Relaxed surfaces of Ni2B (I4/mcm)

Miller indices refer to the conventional cell with roughly a = 5.0 Å, c = 4.2 Å. A slab's termination, or an adsorbate's site, needn't be the most stable one. Unless it was free, the lattice is the bulk crystal's, which may come from another functional.

A (211) slab with OH added as an adsorbate (B20HNi40O), relaxed in RPBE with the first 32 atoms held:
62
Lattice="3.3475 6.5543 0 -4.9404 6.5543 0 0 0 22.9213" pbc="T T F"
B -2.433 4.215 5.971
B 1.711 4.215 5.971
Ni 0.448 0.877 6.055
Ni -0.358 4.575 6.136
Ni -0.349 7.432 6.055
Ni -1.155 11.129 6.136
Ni -1.519 2.391 6.222
Ni -2.315 8.946 6.222
B 0.614 2.843 6.471
B -0.182 9.397 6.471
Ni -2.424 6.174 6.55
Ni 1.72 6.174 6.55
B -0.596 1.086 7.751
B -1.393 7.641 7.751
Ni -2.539 4.203 7.992
Ni 1.604 4.203 7.992
Ni -0.398 5.819 8.222
Ni -3.405 7.993 8.201
Ni 0.739 7.993 8.201
Ni -1.195 12.373 8.222
Ni -0.474 3.085 8.509
Ni -1.271 9.639 8.509
B -2.451 6.185 8.692
B 1.693 6.185 8.692
B 0.518 4.569 9.771
B -0.278 11.123 9.771
Ni -0.622 1.089 9.889
Ni -1.419 7.643 9.889
Ni -1.515 4.918 10.208
Ni -3.425 9.294 10.213
Ni 0.719 9.294 10.213
Ni -2.312 11.473 10.208
Ni -3.52 6.571 10.526
Ni 0.627 6.57 10.537
B -1.315 9.641 10.644
B -0.561 3.076 10.7
B -2.483 8.031 11.723
B 1.677 8.069 11.717
Ni 0.476 4.553 11.895
Ni -0.304 11.122 11.9
Ni 0.397 1.84 12.189
Ni -1.518 6.212 12.205
Ni 2.613 6.228 12.201
Ni -0.385 8.383 12.187
Ni -2.392 10.018 12.411
Ni -1.592 3.475 12.592
B -3.535 6.581 12.647
B 0.585 6.538 12.682
B -0.566 4.893 13.816
Ni 1.624 7.999 13.846
Ni -2.504 8.052 13.858
B -1.398 11.403 13.927
Ni 0.429 3.139 14.198
Ni -2.629 5.303 14.17
Ni 1.55 5.321 14.203
Ni -0.455 9.654 14.213
Ni -4.575 6.811 14.343
Ni -0.457 6.815 14.377
B -2.491 10.031 14.437
B -1.719 3.424 14.789
O -1.585 3.376 16.183
H -1.056 4.106 16.55
